Relaxed surfaces of CuPd (Pm-3m)

Miller indices refer to the conventional cell with roughly a = 3.0 Å. A slab's termination, or an adsorbate's site, needn't be the most stable one. Unless it was free, the lattice is the bulk crystal's, which may come from another functional.

A (110) slab with H added as an adsorbate (Cu8HPd8), relaxed in RPBE with the first 8 atoms held:
17
Lattice="3.0464 4.3083 0 -3.0464 4.3083 0 0 0 20.7424" pbc="T T F"
Cu 0 0 5.914
Pd -1.523 2.154 5.927
Pd 1.523 2.154 5.927
Cu 0 4.308 5.914
Cu 0 2.154 8.047
Pd -1.523 4.308 8.046
Pd 1.523 4.308 8.046
Cu 0 6.462 8.047
Pd -1.523 2.174 10.218
Cu 0.02 4.308 10.184
Cu 3.026 4.308 10.184
Pd -1.523 6.443 10.218
Pd -1.523 4.308 12.333
Pd 1.523 4.308 12.308
Cu 0 2.154 12.391
Cu 0 6.462 12.391
H -1.523 4.308 13.893
